Relaxed structures: Im-3m Li(110) on P6/mmm YSi2(10-10)

15 cells of Li(110) on 8 of YSi2(10-10), with [1-1-1] along [2-423]; the film is strained by +0.8% and +0.2% in the plane and −0.4% along its normal. The learned potential PET-MAD placed the film on the substrate, for up to three pairs of terminations. DFT then relaxed up to 6 Å on each side of the interface, with the rest of the substrate held and the rest of the film rigid, and the same atoms of each slab alone.

The interface (Li75Si64Y32), relaxed in r2SCAN+rVV10:
171
Lattice="3.9753 8.1334 0 -11.926 8.1334 0 0 0 38.4" pbc="T T F"
Si -1.988 4.065 7.225
Si 1.988 4.065 7.225
Si -9.938 8.131 7.225
Si -5.963 8.131 7.225
Si -1.988 8.131 7.225
Si 1.987 8.131 7.225
Si -5.963 12.198 7.225
Si -1.988 12.198 7.225
Y 0.001 2.034 8.309
Y -7.95 6.101 8.309
Y -3.975 6.101 8.309
Y 0.001 6.101 8.309
Y -7.95 10.167 8.309
Y -3.975 10.167 8.309
Y 0.001 10.167 8.309
Y -7.95 14.234 8.309
Si -5.961 4.065 9.502
Si -1.986 4.065 9.502
Si -9.937 8.132 9.502
Si -5.961 8.132 9.502
Si -1.986 8.132 9.502
Si 1.989 8.132 9.502
Si -9.937 12.198 9.502
Si -5.961 12.198 9.502
Si -1.987 2.03 10.703
Si -5.962 6.096 10.703
Si -1.987 6.096 10.703
Si 1.989 6.096 10.703
Si -9.937 10.163 10.703
Si -5.962 10.163 10.703
Si -1.987 10.163 10.703
Si -5.962 14.23 10.703
Y -3.976 4.066 11.905
Y -0.001 4.066 11.905
Y -7.952 8.132 11.905
Y -3.976 8.132 11.905
Y -0.001 8.132 11.905
Y 3.974 8.132 11.905
Y -7.952 12.199 11.905
Y -3.976 12.199 11.905
Si -1.988 2.033 13.02
Si -5.963 6.1 13.02
Si -1.988 6.1 13.02
Si 1.988 6.1 13.02
Si -9.938 10.167 13.02
Si -5.963 10.167 13.02
Si -1.988 10.167 13.02
Si -5.963 14.233 13.02
Si -5.963 4.067 14.193
Si -1.988 4.067 14.193
Si 1.988 4.067 14.193
Si -9.938 8.133 14.193
Si -5.963 8.133 14.193
Si -1.988 8.133 14.193
Si 1.988 8.133 14.193
Si -5.963 12.2 14.193
Y -0.001 2.038 15.307
Y -7.95 6.099 15.312
Y -3.977 6.103 15.316
Y 0 6.106 15.315
Y -7.95 10.165 15.314
Y -3.974 10.166 15.316
Y -0.001 10.17 15.312
Y -7.95 14.232 15.307
Si -5.963 4.069 16.501
Si -1.99 4.071 16.5
Si 1.987 4.07 16.492
Si -9.945 8.124 16.494
Si -5.968 8.136 16.502
Si -1.983 8.135 16.502
Si 1.995 8.15 16.494
Si -5.961 12.201 16.499
Si -1.989 2.041 17.678
Si -5.969 6.105 17.671
Si -1.989 6.103 17.673
Si 1.992 6.115 17.655
Si -9.943 10.159 17.654
Si -5.962 10.17 17.67
Si -1.981 10.166 17.67
Si -5.961 14.232 17.675
Y 0.001 0.004 18.722
Y -3.979 4.073 18.73
Y 0.007 4.072 18.707
Y -3.977 8.137 18.733
Y 0.017 8.123 18.73
Y -7.967 8.151 18.728
Y -7.958 12.203 18.706
Y -3.971 12.2 18.728
Si 2.007 6.067 19.929
Si -9.959 10.204 19.926
Si -1.976 2.045 19.974
Si -5.986 6.113 19.961
Si -1.974 6.088 19.967
Si -5.982 10.187 19.964
Si -1.965 10.161 19.96
Si -5.967 14.233 19.97
Li -5.954 4.066 21.531
Li -2.135 4.098 21.531
Li -4.018 6.18 21.537
Li -1.905 8.103 21.503
Li 2.069 8.104 21.511
Li -10.005 8.168 21.517
Li -6.062 8.178 21.507
Li -3.942 10.107 21.534
Li -5.823 12.182 21.517
Li -7.967 14.062 21.541
Li 0.027 2.225 21.555
Li 0.092 5.942 21.559
Li -7.962 6.126 21.567
Li 0.019 10.132 21.563
Li -8.052 10.341 21.555
Li -2.016 2.072 23.959
Li -4.081 4.189 24.034
Li 2.52 5.408 23.954
Li -6.15 6.319 23.984
Li 0.403 7.687 24.04
Li -8.249 8.471 24.029
Li -1.72 9.845 23.993
Li -10.353 10.695 23.963
Li -3.808 11.994 24.032
Li -5.896 14.116 23.963
Li -7.932 16.231 24.022
Li -0.71 4.714 24.142
Li -2.801 6.956 24.07
Li -4.958 9.111 24.084
Li -7.08 11.375 24.134
Li -0.342 2.369 26.48
Li -2.462 4.538 26.48
Li 0.983 5.08 26.48
Li -8.028 6.164 26.48
Li -4.582 6.706 26.48
Li -1.137 7.249 26.48
Li 2.308 7.791 26.48
Li -10.148 8.333 26.48
Li -6.702 8.875 26.48
Li -3.257 9.418 26.48
Li 0.188 9.96 26.48
Li -8.823 11.044 26.48
Li -5.377 11.586 26.48
Li -1.932 12.129 26.48
Li -7.497 13.755 26.48
Li -2.062 2.084 28.89
Li -4.182 4.253 28.89
Li -0.737 4.795 28.89
Li -6.302 6.422 28.89
Li -2.857 6.964 28.89
Li 0.588 7.506 28.89
Li -8.422 8.591 28.89
Li -4.977 9.133 28.89
Li -1.532 9.675 28.89
Li -10.542 10.76 28.89
Li -7.097 11.302 28.89
Li -3.652 11.844 28.89
Li -9.217 13.471 28.89
Li -5.772 14.013 28.89
Li -7.892 16.182 28.89
Li -0.342 2.371 31.247
Li -2.462 4.539 31.247
Li 0.983 5.082 31.247
Li -8.028 6.166 31.247
Li -4.582 6.708 31.247
Li -1.137 7.251 31.247
Li 2.308 7.793 31.247
Li -10.148 8.335 31.247
Li -6.703 8.877 31.247
Li -3.257 9.42 31.247
Li 0.188 9.962 31.247
Li -8.823 11.046 31.247
Li -5.378 11.588 31.247
Li -1.932 12.131 31.247
Li -7.498 13.757 31.247

The strained slab of Im-3m Li(110) alone (Li75), relaxed in r2SCAN+rVV10:
75
Lattice="3.9753 8.1334 0 -11.926 8.1334 0 0 0 23.04" pbc="T T F"
Li -0.336 2.374 6.756
Li -2.457 4.543 6.756
Li 0.989 5.085 6.756
Li -8.022 6.17 6.756
Li -4.577 6.712 6.756
Li -1.131 7.254 6.756
Li 2.314 7.796 6.756
Li -10.142 8.338 6.756
Li -6.697 8.881 6.756
Li -3.252 9.423 6.756
Li 0.194 9.965 6.756
Li -8.817 11.05 6.756
Li -5.372 11.592 6.756
Li -1.927 12.134 6.756
Li -7.492 13.761 6.756
Li -2.056 2.09 9.111
Li -4.176 4.259 9.111
Li -0.731 4.801 9.111
Li -6.297 6.428 9.111
Li -2.851 6.97 9.111
Li 0.594 7.513 9.111
Li -8.417 8.597 9.111
Li -4.971 9.139 9.111
Li -1.526 9.681 9.111
Li -10.537 10.766 9.111
Li -7.092 11.308 9.111
Li -3.646 11.85 9.111
Li -9.212 13.477 9.111
Li -5.767 14.019 9.111
Li -7.887 16.188 9.111
Li -0.336 2.37 11.517
Li -2.456 4.539 11.517
Li 0.989 5.082 11.517
Li -8.021 6.166 11.517
Li -4.576 6.708 11.517
Li -1.131 7.251 11.517
Li 2.314 7.793 11.517
Li -10.142 8.335 11.517
Li -6.696 8.877 11.517
Li -3.251 9.42 11.517
Li 0.194 9.962 11.517
Li -8.816 11.046 11.517
Li -5.371 11.588 11.517
Li -1.926 12.131 11.517
Li -7.491 13.757 11.517
Li -2.055 2.086 13.928
Li -4.176 4.255 13.928
Li -0.73 4.797 13.928
Li -6.296 6.424 13.928
Li -2.851 6.966 13.928
Li 0.595 7.508 13.928
Li -8.416 8.593 13.928
Li -4.971 9.135 13.928
Li -1.526 9.677 13.928
Li -10.536 10.761 13.928
Li -7.091 11.304 13.928
Li -3.646 11.846 13.928
Li -9.211 13.473 13.928
Li -5.766 14.015 13.928
Li -7.886 16.184 13.928
Li -0.336 2.372 16.284
Li -2.456 4.541 16.284
Li 0.989 5.084 16.284
Li -8.022 6.168 16.284
Li -4.576 6.71 16.284
Li -1.131 7.253 16.284
Li 2.314 7.795 16.284
Li -10.142 8.337 16.284
Li -6.697 8.879 16.284
Li -3.251 9.421 16.284
Li 0.194 9.964 16.284
Li -8.817 11.048 16.284
Li -5.371 11.59 16.284
Li -1.926 12.133 16.284
Li -7.492 13.759 16.284
